Relaxed structures from a DFT study of C2H4 adsorbed on chlorinated rutile TiO2(110), with 2.6 terminal Cl and 2.6 bridging Cl per nm²

They can include metastable forms and reference structures, such as a clean host or a free molecule. Learned potentials proposed many of the starting structures, and made any amorphous part.

A slab (C2Cl6H16O75Ti36), relaxed in r2SCAN+rVV10 with the first 54 atoms held:
135
Lattice="10.9719 0 0 3.3121 10.4601 0 0 0 32" pbc="T T F"
H 0.694 0.504 5
H 3.074 2.247 5
H 5.455 3.991 5
H 7.835 5.734 5
H 10.216 7.477 5
H 12.597 9.221 5
H 6.2 1.511 5.433
O 2.484 1.582 5.391
O 4.865 3.325 5.391
H 8.581 3.255 5.433
H 10.962 4.998 5.433
O 7.245 5.068 5.391
H 2.371 6.741 5.433
O 9.626 6.812 5.391
H 4.751 8.485 5.433
O 12.007 8.555 5.391
H 7.132 10.228 5.433
O 3.415 10.299 5.391
O 6.676 0.872 6.001
O 9.057 2.615 6.001
O 11.438 4.358 6.001
O 2.846 6.102 6.001
O 5.227 7.845 6.001
O 7.608 9.588 6.001
Ti 0 0 7.27
Ti 5.486 0 7.27
O 9.032 0.152 7.27
O 4.321 1.591 7.27
Ti 2.381 1.743 7.27
Ti 7.867 1.743 7.27
O 11.413 1.895 7.27
O 6.701 3.335 7.27
Ti 4.761 3.487 7.27
Ti 10.247 3.487 7.27
O 2.821 3.639 7.27
O 9.082 5.078 7.27
Ti 1.656 5.23 7.27
Ti 7.142 5.23 7.27
O 5.202 5.382 7.27
O 11.463 6.821 7.27
Ti 4.037 6.973 7.27
Ti 9.523 6.973 7.27
O 7.583 7.125 7.27
O 2.871 8.565 7.27
Ti 6.417 8.717 7.27
Ti 11.903 8.717 7.27
O 9.963 8.869 7.27
O 5.252 10.308 7.27
O 6.676 0.872 8.538
O 9.057 2.615 8.538
O 11.438 4.358 8.538
O 2.846 6.102 8.538
O 5.227 7.845 8.538
O 7.608 9.588 8.538
O 0.044 0.004 9.285
O 2.421 1.751 9.328
O 4.754 3.452 9.323
O 7.162 5.214 9.302
O 9.546 6.965 9.309
O 11.902 8.691 9.292
Ti 13.111 9.582 10.358
O 8.636 0.716 10.547
Ti 1.295 0.924 10.5
Ti 6.692 0.86 10.521
O 11.004 2.451 10.545
Ti 9.068 2.609 10.502
Ti 5.911 4.313 10.454
Ti 11.447 4.337 10.477
O 9.506 4.493 10.543
O 4.803 5.948 10.528
Ti 2.866 6.104 10.46
Ti 8.358 6.102 10.502
Ti 5.239 7.839 10.549
O 3.297 7.995 10.521
Ti 7.621 9.585 10.494
O 4.763 1.008 10.586
O 7.145 2.754 10.576
O 2.411 4.207 10.605
O 11.897 6.244 10.577
O 7.167 7.681 10.561
Ti 10.663 7.786 10.588
O 9.568 9.433 10.554
O 5.681 9.723 10.568
Ti 3.607 2.618 10.738
O 7.163 5.21 11.812
O 9.525 6.962 11.845
O 11.941 8.741 11.805
O 14.262 10.439 11.807
O 2.388 1.7 11.876
O 4.811 3.499 11.87
O 11.383 4.316 12.527
O 2.931 6.152 12.509
O 7.624 9.566 12.53
O 6.732 0.881 12.614
O 5.171 7.819 12.609
O 9.101 2.618 12.654
Ti 1.729 5.174 13.558
Ti 7.154 5.234 13.576
Ti 11.897 8.725 13.576
Ti 3.321 10.458 13.566
Ti 7.872 1.728 13.732
O 2.837 3.59 13.795
O 5.247 5.398 13.842
O 11.488 6.855 13.786
Ti 4.021 6.974 13.812
O 7.577 7.083 13.846
Ti 6.511 8.738 13.801
O 5.212 10.258 13.807
O 9.061 0.141 13.928
O 4.353 1.599 13.889
O 11.413 1.867 13.871
O 6.747 3.35 13.902
Ti 10.328 3.521 13.874
O 9.082 5.068 13.879
O 10.008 8.869 13.857
Ti 8.707 10.38 13.896
Ti 2.405 1.68 13.988
Ti 4.801 3.498 13.997
Ti 9.57 6.948 13.972
O 2.845 8.576 13.951
O 2.724 5.991 15.037
O 7.585 9.558 15.021
O 11.597 4.497 15.058
Cl 6.699 0.803 15.688
Cl 9.181 2.699 15.746
Cl 5.204 7.795 15.716
Cl 2.294 1.48 16.225
Cl 4.808 3.69 16.237
Cl 9.524 6.999 16.232
C 2.028 6.014 16.279
H 12.376 6.912 16.313
C 12.145 4.75 16.36
H 1.786 3.89 16.631
H 11.328 4.874 17.073
H 2.751 6.037 17.099

A slab (C2Cl6H16O75Ti36), relaxed in r2SCAN+rVV10 with the first 54 atoms held:
135
Lattice="10.9719 0 0 3.3121 10.4601 0 0 0 32" pbc="T T F"
H 0.694 0.504 5
H 3.074 2.247 5
H 5.455 3.991 5
H 7.835 5.734 5
H 10.216 7.477 5
H 12.597 9.221 5
H 6.2 1.511 5.433
O 2.484 1.582 5.391
O 4.865 3.325 5.391
H 8.581 3.255 5.433
H 10.962 4.998 5.433
O 7.245 5.068 5.391
H 2.371 6.741 5.433
O 9.626 6.812 5.391
H 4.751 8.485 5.433
O 12.007 8.555 5.391
H 7.132 10.228 5.433
O 3.415 10.299 5.391
O 6.676 0.872 6.001
O 9.057 2.615 6.001
O 11.438 4.358 6.001
O 2.846 6.102 6.001
O 5.227 7.845 6.001
O 7.608 9.588 6.001
Ti 0 0 7.27
Ti 5.486 0 7.27
O 9.032 0.152 7.27
O 4.321 1.591 7.27
Ti 2.381 1.743 7.27
Ti 7.867 1.743 7.27
O 11.413 1.895 7.27
O 6.701 3.335 7.27
Ti 4.761 3.487 7.27
Ti 10.247 3.487 7.27
O 2.821 3.639 7.27
O 9.082 5.078 7.27
Ti 1.656 5.23 7.27
Ti 7.142 5.23 7.27
O 5.202 5.382 7.27
O 11.463 6.821 7.27
Ti 4.037 6.973 7.27
Ti 9.523 6.973 7.27
O 7.583 7.125 7.27
O 2.871 8.565 7.27
Ti 6.417 8.717 7.27
Ti 11.903 8.717 7.27
O 9.963 8.869 7.27
O 5.252 10.308 7.27
O 6.676 0.872 8.538
O 9.057 2.615 8.538
O 11.438 4.358 8.538
O 2.846 6.102 8.538
O 5.227 7.845 8.538
O 7.608 9.588 8.538
O 2.423 1.742 9.322
O 4.775 3.457 9.325
O 7.16 5.216 9.312
O 9.543 6.972 9.314
O 11.898 8.696 9.303
O 3.346 10.455 9.291
Ti 1.255 0.898 10.438
Ti 13.087 9.565 10.389
O 8.623 0.705 10.548
Ti 6.694 0.858 10.491
Ti 9.076 2.615 10.506
O 2.419 4.195 10.541
Ti 5.944 4.335 10.487
Ti 2.844 6.099 10.523
Ti 8.374 6.109 10.506
O 11.892 6.247 10.54
Ti 5.236 7.827 10.525
Ti 7.612 9.585 10.476
O 4.756 1.006 10.592
O 11.01 2.446 10.552
Ti 3.649 2.656 10.641
O 7.138 2.748 10.578
Ti 11.465 4.346 10.55
O 9.505 4.485 10.564
O 4.808 5.951 10.557
O 7.176 7.69 10.557
Ti 10.659 7.784 10.603
O 3.302 7.997 10.55
O 9.561 9.437 10.576
O 5.687 9.736 10.561
O 7.17 5.213 11.817
O 11.934 8.725 11.828
O 14.275 10.458 11.811
O 2.392 1.72 11.877
O 4.785 3.49 11.874
O 9.534 6.957 11.856
O 11.466 4.354 12.529
O 2.834 6.091 12.511
O 9.086 2.574 12.611
O 5.236 7.858 12.595
O 7.616 9.567 12.597
O 6.691 0.874 12.659
Ti 7.162 5.222 13.584
Ti 11.897 8.731 13.606
Ti 3.321 10.45 13.571
Ti 2.407 1.715 13.706
Ti 7.919 1.786 13.732
Ti 6.409 8.68 13.743
Ti 10.415 3.58 13.846
O 5.256 5.395 13.793
Ti 3.905 6.881 13.782
O 5.225 10.27 13.832
Ti 8.766 10.425 13.801
O 9.059 0.133 13.922
O 4.344 1.593 13.932
O 11.448 1.851 13.919
O 6.742 3.347 13.889
O 2.837 3.579 13.897
O 9.078 5.075 13.863
O 11.482 6.878 13.909
O 7.582 7.095 13.873
O 2.852 8.585 13.904
O 9.978 8.866 13.855
Ti 4.765 3.531 13.995
Ti 1.676 5.235 13.987
Ti 9.543 6.948 14.022
O 2.879 6.084 15.032
O 11.466 4.368 15.061
O 7.552 9.633 15.155
Cl 6.722 0.731 15.677
Cl 9.105 2.654 15.681
Cl 5.233 7.794 15.654
Cl 4.861 3.776 16.243
Cl 9.501 6.973 16.273
Cl 2.198 1.341 16.411
C 7.446 9.78 16.564
H 4.506 1.46 16.712
H 6.722 9.057 16.933
C 3.788 0.711 17.023
H 8.416 9.538 17.011
H 3.693 0.72 18.108

A slab (C2Cl6H16O75Ti36), relaxed in r2SCAN+rVV10 with the first 54 atoms held:
135
Lattice="10.9719 0 0 3.3121 10.4601 0 0 0 32" pbc="T T F"
H 0.694 0.504 5
H 3.074 2.247 5
H 5.455 3.991 5
H 7.835 5.734 5
H 10.216 7.477 5
H 12.597 9.221 5
H 6.2 1.511 5.433
O 2.484 1.582 5.391
O 4.865 3.325 5.391
H 8.581 3.255 5.433
H 10.962 4.998 5.433
O 7.245 5.068 5.391
H 2.371 6.741 5.433
O 9.626 6.812 5.391
H 4.751 8.485 5.433
O 12.007 8.555 5.391
H 7.132 10.228 5.433
O 3.415 10.299 5.391
O 6.676 0.872 6.001
O 9.057 2.615 6.001
O 11.438 4.358 6.001
O 2.846 6.102 6.001
O 5.227 7.845 6.001
O 7.608 9.588 6.001
Ti 0 0 7.27
Ti 5.486 0 7.27
O 9.032 0.152 7.27
O 4.321 1.591 7.27
Ti 2.381 1.743 7.27
Ti 7.867 1.743 7.27
O 11.413 1.895 7.27
O 6.701 3.335 7.27
Ti 4.761 3.487 7.27
Ti 10.247 3.487 7.27
O 2.821 3.639 7.27
O 9.082 5.078 7.27
Ti 1.656 5.23 7.27
Ti 7.142 5.23 7.27
O 5.202 5.382 7.27
O 11.463 6.821 7.27
Ti 4.037 6.973 7.27
Ti 9.523 6.973 7.27
O 7.583 7.125 7.27
O 2.871 8.565 7.27
Ti 6.417 8.717 7.27
Ti 11.903 8.717 7.27
O 9.963 8.869 7.27
O 5.252 10.308 7.27
O 6.676 0.872 8.538
O 9.057 2.615 8.538
O 11.438 4.358 8.538
O 2.846 6.102 8.538
O 5.227 7.845 8.538
O 7.608 9.588 8.538
O 0.045 0.003 9.294
O 2.411 1.736 9.332
O 4.763 3.45 9.313
O 7.177 5.223 9.303
O 9.543 6.961 9.32
O 11.901 8.687 9.296
Ti 5.96 4.345 10.39
Ti 13.109 9.581 10.361
O 8.633 0.71 10.542
Ti 6.689 0.863 10.523
Ti 9.071 2.608 10.512
Ti 11.452 4.347 10.516
O 4.804 5.937 10.54
Ti 2.858 6.093 10.502
Ti 5.238 7.835 10.524
O 3.3 7.99 10.543
Ti 7.623 9.581 10.499
Ti 1.264 0.902 10.554
O 4.762 1.014 10.577
O 11.003 2.449 10.561
Ti 3.553 2.584 10.611
O 7.133 2.755 10.562
O 2.425 4.201 10.556
O 9.511 4.491 10.566
Ti 8.394 6.128 10.562
O 11.9 6.245 10.557
O 7.174 7.679 10.557
Ti 10.677 7.797 10.579
O 9.569 9.435 10.558
O 5.679 9.723 10.566
O 7.155 5.19 11.818
O 11.941 8.73 11.819
O 14.26 10.439 11.812
O 2.396 1.724 11.873
O 4.794 3.494 11.867
O 9.541 6.963 11.859
O 11.462 4.351 12.534
O 7.633 9.572 12.525
O 6.723 0.887 12.619
O 9.056 2.601 12.625
O 2.877 6.107 12.552
O 5.208 7.813 12.59
Ti 7.168 5.214 13.588
Ti 11.905 8.727 13.592
Ti 3.325 10.453 13.58
Ti 7.883 1.746 13.727
Ti 4.765 3.501 13.681
Ti 4.014 6.948 13.714
O 5.253 5.384 13.839
Ti 6.507 8.756 13.797
O 5.219 10.261 13.796
O 9.057 0.13 13.938
O 4.354 1.606 13.883
O 11.415 1.855 13.86
Ti 10.387 3.536 13.87
O 2.854 3.595 13.907
O 9.085 5.071 13.876
Ti 12.586 5.202 13.857
O 11.499 6.862 13.889
O 7.59 7.076 13.864
O 2.858 8.578 13.925
O 10.007 8.865 13.871
Ti 8.726 10.376 13.892
Ti 2.42 1.698 13.996
O 6.709 3.353 13.96
Ti 9.534 6.951 14.04
O 11.504 4.387 15.04
O 7.593 9.56 15.011
O 2.872 6.045 15.123
Cl 6.65 0.818 15.705
Cl 9.141 2.656 15.702
Cl 5.244 7.829 15.662
Cl 2.303 1.433 16.235
Cl 9.541 6.971 16.28
Cl 4.763 3.94 16.494
C 2.832 5.937 16.537
H 2.423 3.813 16.623
H 12.788 6.176 16.879
C 3.13 4.54 17.009
H 3.528 6.66 16.961
H 3.144 4.503 18.097

A slab (C2Cl6H16O75Ti36), relaxed in r2SCAN+rVV10 with the first 54 atoms held:
135
Lattice="10.9719 0 0 3.3121 10.4601 0 0 0 32" pbc="T T F"
H 0.694 0.504 5
H 3.074 2.247 5
H 5.455 3.991 5
H 7.835 5.734 5
H 10.216 7.477 5
H 12.597 9.221 5
H 6.2 1.511 5.433
O 2.484 1.582 5.391
O 4.865 3.325 5.391
H 8.581 3.255 5.433
H 10.962 4.998 5.433
O 7.245 5.068 5.391
H 2.371 6.741 5.433
O 9.626 6.812 5.391
H 4.751 8.485 5.433
O 12.007 8.555 5.391
H 7.132 10.228 5.433
O 3.415 10.299 5.391
O 6.676 0.872 6.001
O 9.057 2.615 6.001
O 11.438 4.358 6.001
O 2.846 6.102 6.001
O 5.227 7.845 6.001
O 7.608 9.588 6.001
Ti 0 0 7.27
Ti 5.486 0 7.27
O 9.032 0.152 7.27
O 4.321 1.591 7.27
Ti 2.381 1.743 7.27
Ti 7.867 1.743 7.27
O 11.413 1.895 7.27
O 6.701 3.335 7.27
Ti 4.761 3.487 7.27
Ti 10.247 3.487 7.27
O 2.821 3.639 7.27
O 9.082 5.078 7.27
Ti 1.656 5.23 7.27
Ti 7.142 5.23 7.27
O 5.202 5.382 7.27
O 11.463 6.821 7.27
Ti 4.037 6.973 7.27
Ti 9.523 6.973 7.27
O 7.583 7.125 7.27
O 2.871 8.565 7.27
Ti 6.417 8.717 7.27
Ti 11.903 8.717 7.27
O 9.963 8.869 7.27
O 5.252 10.308 7.27
O 6.676 0.872 8.538
O 9.057 2.615 8.538
O 11.438 4.358 8.538
O 2.846 6.102 8.538
O 5.227 7.845 8.538
O 7.608 9.588 8.538
O 2.417 1.744 9.297
O 4.763 3.456 9.293
O 7.165 5.218 9.274
O 9.551 6.974 9.292
O 11.908 8.703 9.285
O 3.337 10.457 9.269
Ti 5.908 4.31 10.443
Ti 13.104 9.572 10.376
O 8.628 0.709 10.533
Ti 1.293 0.925 10.485
O 10.999 2.453 10.534
Ti 9.07 2.623 10.548
O 7.137 2.751 10.543
O 2.417 4.203 10.54
O 9.504 4.49 10.541
O 4.8 5.947 10.524
Ti 8.364 6.121 10.473
O 11.895 6.248 10.535
O 7.182 7.688 10.53
O 3.297 7.992 10.535
O 9.566 9.438 10.546
Ti 7.611 9.59 10.528
O 5.689 9.732 10.539
Ti 6.696 0.849 10.572
O 4.765 1.009 10.571
Ti 11.465 4.346 10.59
Ti 2.857 6.097 10.555
Ti 5.236 7.832 10.646
Ti 10.679 7.787 10.633
Ti 3.6 2.621 10.731
O 2.382 1.721 11.842
O 4.8 3.5 11.834
O 7.162 5.216 11.766
O 9.533 6.962 11.822
O 11.921 8.72 11.84
O 3.312 10.449 11.767
O 11.469 4.367 12.499
O 2.852 6.095 12.497
O 5.233 7.838 12.537
O 7.619 9.569 12.508
O 6.713 0.867 12.582
O 9.064 2.591 12.561
Ti 7.163 5.226 13.533
Ti 3.337 10.453 13.531
Ti 7.888 1.76 13.684
Ti 11.908 8.737 13.668
O 11.409 1.862 13.817
O 6.746 3.344 13.84
Ti 10.4 3.58 13.845
O 9.082 5.068 13.801
O 5.261 5.393 13.79
Ti 3.942 6.896 13.801
O 7.575 7.084 13.807
O 2.886 8.581 13.829
Ti 6.483 8.729 13.806
O 5.222 10.273 13.816
O 9.066 0.154 13.856
O 4.341 1.597 13.878
O 2.853 3.596 13.869
O 11.473 6.862 13.908
O 9.996 8.856 13.884
Ti 8.688 10.4 13.891
Ti 2.378 1.723 14.04
Ti 4.785 3.513 14.029
Ti 1.698 5.227 13.962
Ti 9.541 6.951 14.043
O 11.473 4.365 15.029
O 2.88 6.094 15.018
O 7.584 9.557 14.999
Cl 9.1 2.675 15.641
Cl 6.672 0.805 15.659
Cl 5.254 7.806 15.661
Cl 2.241 1.594 16.247
Cl 4.888 3.69 16.235
Cl 9.331 6.83 16.252
H 12.489 7.535 16.52
H 3.107 9.418 16.519
C 12.151 8.562 16.615
C 13.009 9.581 16.625
H 9.364 0.142 16.77
H 11.093 8.724 16.785

A slab (C2Cl6H16O75Ti36, net moment 2 μB), relaxed in r2SCAN+rVV10 with the first 54 atoms held:
135
Lattice="10.9719 0 0 3.3121 10.4601 0 0 0 32" pbc="T T F"
H 0.694 0.504 5
H 3.074 2.247 5
H 5.455 3.991 5
H 7.835 5.734 5
H 10.216 7.477 5
H 12.597 9.221 5
H 6.2 1.511 5.433
O 2.484 1.582 5.391
O 4.865 3.325 5.391
H 8.581 3.255 5.433
H 10.962 4.998 5.433
O 7.245 5.068 5.391
H 2.371 6.741 5.433
O 9.626 6.812 5.391
H 4.751 8.485 5.433
O 12.007 8.555 5.391
H 7.132 10.228 5.433
O 3.415 10.299 5.391
O 6.676 0.872 6.001
O 9.057 2.615 6.001
O 11.438 4.358 6.001
O 2.846 6.102 6.001
O 5.227 7.845 6.001
O 7.608 9.588 6.001
Ti 0 0 7.27
Ti 5.486 0 7.27
O 9.032 0.152 7.27
O 4.321 1.591 7.27
Ti 2.381 1.743 7.27
Ti 7.867 1.743 7.27
O 11.413 1.895 7.27
O 6.701 3.335 7.27
Ti 4.761 3.487 7.27
Ti 10.247 3.487 7.27
O 2.821 3.639 7.27
O 9.082 5.078 7.27
Ti 1.656 5.23 7.27
Ti 7.142 5.23 7.27
O 5.202 5.382 7.27
O 11.463 6.821 7.27
Ti 4.037 6.973 7.27
Ti 9.523 6.973 7.27
O 7.583 7.125 7.27
O 2.871 8.565 7.27
Ti 6.417 8.717 7.27
Ti 11.903 8.717 7.27
O 9.963 8.869 7.27
O 5.252 10.308 7.27
O 6.676 0.872 8.538
O 9.057 2.615 8.538
O 11.438 4.358 8.538
O 2.846 6.102 8.538
O 5.227 7.845 8.538
O 7.608 9.588 8.538
O 0.037 0.011 9.287
O 2.417 1.755 9.331
O 4.751 3.457 9.326
O 7.158 5.22 9.304
O 9.54 6.969 9.311
O 11.898 8.698 9.294
Ti 13.108 9.587 10.362
O 8.632 0.718 10.549
Ti 1.293 0.926 10.502
Ti 6.689 0.859 10.513
Ti 9.07 2.615 10.487
Ti 5.913 4.311 10.456
Ti 11.447 4.343 10.467
O 4.801 5.952 10.538
Ti 2.861 6.106 10.453
Ti 8.355 6.106 10.506
Ti 5.232 7.835 10.533
O 3.296 8 10.53
Ti 7.612 9.586 10.493
O 4.763 1.011 10.596
O 11 2.454 10.556
O 7.142 2.755 10.574
O 2.409 4.209 10.603
O 9.501 4.493 10.553
O 11.893 6.248 10.57
O 7.167 7.686 10.559
Ti 10.661 7.79 10.588
O 9.565 9.438 10.561
O 5.679 9.728 10.563
Ti 3.606 2.619 10.741
O 7.16 5.213 11.816
O 9.522 6.967 11.849
O 11.937 8.744 11.809
O 14.261 10.442 11.811
O 2.385 1.703 11.879
O 4.808 3.503 11.873
O 11.381 4.326 12.536
O 2.923 6.153 12.517
O 7.619 9.569 12.536
O 6.728 0.886 12.623
O 5.169 7.825 12.621
O 9.1 2.619 12.671
Ti 0.006 0.002 13.569
Ti 1.729 5.171 13.565
Ti 7.151 5.239 13.579
Ti 11.894 8.728 13.579
Ti 7.867 1.73 13.733
O 2.834 3.593 13.796
O 5.243 5.402 13.842
O 11.484 6.861 13.79
Ti 4.018 6.978 13.805
O 7.573 7.088 13.848
Ti 6.509 8.739 13.804
O 5.21 10.261 13.812
O 9.059 0.144 13.932
O 4.352 1.601 13.893
O 11.412 1.871 13.873
O 6.744 3.354 13.905
Ti 10.324 3.524 13.87
O 9.079 5.073 13.881
O 10.004 8.875 13.859
Ti 8.703 10.384 13.899
Ti 2.402 1.682 13.989
Ti 4.799 3.502 13.996
Ti 9.571 6.951 13.971
O 2.841 8.579 13.953
O 2.721 5.994 15.041
O 7.583 9.561 15.022
O 11.593 4.501 15.062
Cl 6.698 0.81 15.692
Cl 5.197 7.794 15.717
Cl 9.185 2.707 15.751
Cl 2.293 1.483 16.227
Cl 4.803 3.696 16.237
Cl 9.519 7.008 16.232
C 2.026 6.019 16.283
H 12.377 6.919 16.319
C 12.137 4.758 16.365
H 1.773 3.897 16.643
H 11.317 4.889 17.074
H 2.749 6.039 17.102

A slab (C2Cl6H16O75Ti36, net moment 2 μB), relaxed in r2SCAN+rVV10 with the first 54 atoms held:
135
Lattice="10.9719 0 0 3.3121 10.4601 0 0 0 32" pbc="T T F"
H 0.694 0.504 5
H 3.074 2.247 5
H 5.455 3.991 5
H 7.835 5.734 5
H 10.216 7.477 5
H 12.597 9.221 5
H 6.2 1.511 5.433
O 2.484 1.582 5.391
O 4.865 3.325 5.391
H 8.581 3.255 5.433
H 10.962 4.998 5.433
O 7.245 5.068 5.391
H 2.371 6.741 5.433
O 9.626 6.812 5.391
H 4.751 8.485 5.433
O 12.007 8.555 5.391
H 7.132 10.228 5.433
O 3.415 10.299 5.391
O 6.676 0.872 6.001
O 9.057 2.615 6.001
O 11.438 4.358 6.001
O 2.846 6.102 6.001
O 5.227 7.845 6.001
O 7.608 9.588 6.001
Ti 0 0 7.27
Ti 5.486 0 7.27
O 9.032 0.152 7.27
O 4.321 1.591 7.27
Ti 2.381 1.743 7.27
Ti 7.867 1.743 7.27
O 11.413 1.895 7.27
O 6.701 3.335 7.27
Ti 4.761 3.487 7.27
Ti 10.247 3.487 7.27
O 2.821 3.639 7.27
O 9.082 5.078 7.27
Ti 1.656 5.23 7.27
Ti 7.142 5.23 7.27
O 5.202 5.382 7.27
O 11.463 6.821 7.27
Ti 4.037 6.973 7.27
Ti 9.523 6.973 7.27
O 7.583 7.125 7.27
O 2.871 8.565 7.27
Ti 6.417 8.717 7.27
Ti 11.903 8.717 7.27
O 9.963 8.869 7.27
O 5.252 10.308 7.27
O 6.676 0.872 8.538
O 9.057 2.615 8.538
O 11.438 4.358 8.538
O 2.846 6.102 8.538
O 5.227 7.845 8.538
O 7.608 9.588 8.538
O 0.029 0 9.29
O 2.42 1.741 9.32
O 4.775 3.461 9.323
O 7.159 5.219 9.31
O 9.539 6.975 9.312
O 11.898 8.702 9.301
Ti 1.255 0.896 10.437
Ti 13.087 9.564 10.39
Ti 6.691 0.859 10.48
Ti 9.072 2.613 10.504
O 2.421 4.194 10.545
Ti 5.943 4.338 10.488
Ti 2.844 6.102 10.524
Ti 8.375 6.108 10.507
O 11.887 6.25 10.542
Ti 5.24 7.831 10.521
O 3.297 8.002 10.549
Ti 7.617 9.587 10.467
O 8.626 0.705 10.555
O 4.752 1.01 10.594
O 11.012 2.444 10.553
Ti 3.65 2.659 10.641
O 7.137 2.755 10.581
Ti 11.463 4.342 10.552
O 9.504 4.491 10.564
O 4.806 5.949 10.557
O 7.175 7.686 10.562
Ti 10.658 7.781 10.603
O 9.562 9.436 10.578
O 5.681 9.739 10.566
O 7.168 5.215 11.818
O 11.93 8.726 11.829
O 14.275 10.459 11.813
O 2.392 1.723 11.877
O 4.783 3.49 11.872
O 9.535 6.958 11.854
O 11.465 4.354 12.53
O 2.831 6.095 12.512
O 9.083 2.578 12.614
O 5.233 7.857 12.598
O 7.613 9.569 12.597
O 6.688 0.876 12.66
Ti 7.161 5.226 13.584
Ti 11.893 8.734 13.606
Ti 3.319 10.451 13.571
Ti 2.407 1.717 13.704
Ti 7.913 1.785 13.732
Ti 6.407 8.684 13.742
Ti 10.415 3.578 13.847
O 5.254 5.396 13.796
Ti 3.903 6.884 13.783
O 5.225 10.273 13.832
Ti 8.762 10.425 13.802
O 9.058 0.133 13.923
O 4.342 1.596 13.934
O 11.448 1.853 13.918
O 6.74 3.349 13.892
O 2.836 3.58 13.899
O 9.077 5.077 13.865
O 11.479 6.879 13.911
O 7.582 7.096 13.876
O 2.849 8.586 13.906
O 9.976 8.866 13.86
Ti 4.765 3.533 14
Ti 1.674 5.237 13.989
Ti 9.541 6.947 14.03
O 2.876 6.086 15.033
O 11.465 4.369 15.061
O 7.548 9.634 15.157
Cl 6.722 0.73 15.681
Cl 9.103 2.659 15.682
Cl 5.228 7.794 15.655
Cl 4.854 3.777 16.247
Cl 9.503 6.971 16.278
Cl 2.196 1.341 16.412
C 7.445 9.779 16.566
H 4.504 1.459 16.726
H 6.725 9.053 16.935
C 3.783 0.709 17.028
H 8.418 9.541 17.011
H 3.681 0.711 18.113

A slab (C2Cl6H16O75Ti36, net moment 2 μB), relaxed in r2SCAN+rVV10 with the first 54 atoms held:
135
Lattice="10.9719 0 0 3.3121 10.4601 0 0 0 32" pbc="T T F"
H 0.694 0.504 5
H 3.074 2.247 5
H 5.455 3.991 5
H 7.835 5.734 5
H 10.216 7.477 5
H 12.597 9.221 5
H 6.2 1.511 5.433
O 2.484 1.582 5.391
O 4.865 3.325 5.391
H 8.581 3.255 5.433
H 10.962 4.998 5.433
O 7.245 5.068 5.391
H 2.371 6.741 5.433
O 9.626 6.812 5.391
H 4.751 8.485 5.433
O 12.007 8.555 5.391
H 7.132 10.228 5.433
O 3.415 10.299 5.391
O 6.676 0.872 6.001
O 9.057 2.615 6.001
O 11.438 4.358 6.001
O 2.846 6.102 6.001
O 5.227 7.845 6.001
O 7.608 9.588 6.001
Ti 0 0 7.27
Ti 5.486 0 7.27
O 9.032 0.152 7.27
O 4.321 1.591 7.27
Ti 2.381 1.743 7.27
Ti 7.867 1.743 7.27
O 11.413 1.895 7.27
O 6.701 3.335 7.27
Ti 4.761 3.487 7.27
Ti 10.247 3.487 7.27
O 2.821 3.639 7.27
O 9.082 5.078 7.27
Ti 1.656 5.23 7.27
Ti 7.142 5.23 7.27
O 5.202 5.382 7.27
O 11.463 6.821 7.27
Ti 4.037 6.973 7.27
Ti 9.523 6.973 7.27
O 7.583 7.125 7.27
O 2.871 8.565 7.27
Ti 6.417 8.717 7.27
Ti 11.903 8.717 7.27
O 9.963 8.869 7.27
O 5.252 10.308 7.27
O 6.676 0.872 8.538
O 9.057 2.615 8.538
O 11.438 4.358 8.538
O 2.846 6.102 8.538
O 5.227 7.845 8.538
O 7.608 9.588 8.538
O 0.039 0.008 9.292
O 2.407 1.74 9.33
O 4.761 3.458 9.311
O 7.171 5.228 9.301
O 9.539 6.967 9.319
O 11.898 8.695 9.294
Ti 5.958 4.349 10.392
Ti 13.107 9.582 10.362
O 8.632 0.711 10.546
Ti 6.688 0.865 10.521
Ti 9.069 2.611 10.511
Ti 11.45 4.347 10.513
O 4.804 5.937 10.543
Ti 2.854 6.094 10.502
Ti 5.237 7.837 10.523
O 3.295 7.997 10.542
Ti 7.623 9.582 10.497
Ti 1.262 0.903 10.555
O 4.757 1.021 10.579
O 11.003 2.448 10.565
Ti 3.552 2.584 10.61
O 7.128 2.762 10.564
O 2.426 4.201 10.56
O 9.505 4.498 10.567
Ti 8.393 6.129 10.562
O 11.895 6.252 10.56
O 7.173 7.678 10.562
Ti 10.676 7.798 10.58
O 9.569 9.434 10.562
O 5.673 9.729 10.569
O 7.153 5.195 11.82
O 11.937 8.733 11.821
O 14.258 10.443 11.814
O 2.393 1.729 11.873
O 4.79 3.497 11.869
O 9.538 6.966 11.86
O 11.458 4.354 12.536
O 7.63 9.575 12.527
O 6.72 0.891 12.623
O 9.053 2.604 12.629
O 2.875 6.111 12.555
O 5.204 7.816 12.594
Ti 7.165 5.217 13.589
Ti 11.901 8.732 13.592
Ti 3.322 10.455 13.581
Ti 7.88 1.749 13.729
Ti 4.763 3.504 13.68
Ti 4.011 6.951 13.717
O 5.25 5.387 13.841
Ti 6.503 8.761 13.796
O 5.217 10.264 13.796
O 9.054 0.134 13.94
O 4.35 1.61 13.885
O 11.413 1.859 13.861
Ti 10.383 3.54 13.87
O 2.851 3.599 13.906
O 9.082 5.075 13.878
Ti 12.581 5.208 13.854
O 11.495 6.866 13.889
O 7.587 7.08 13.865
O 2.854 8.582 13.927
O 10.004 8.868 13.873
Ti 8.722 10.381 13.893
Ti 2.415 1.705 13.996
O 6.706 3.357 13.962
Ti 9.53 6.955 14.04
O 11.501 4.391 15.039
O 7.589 9.563 15.011
O 2.866 6.05 15.125
Cl 6.646 0.822 15.707
Cl 9.138 2.66 15.704
Cl 5.239 7.832 15.664
Cl 2.3 1.437 16.234
Cl 9.539 6.975 16.279
Cl 4.753 3.944 16.495
C 2.823 5.942 16.539
H 2.412 3.82 16.623
H 12.779 6.182 16.879
C 3.12 4.545 17.01
H 3.518 6.665 16.964
H 3.133 4.506 18.098
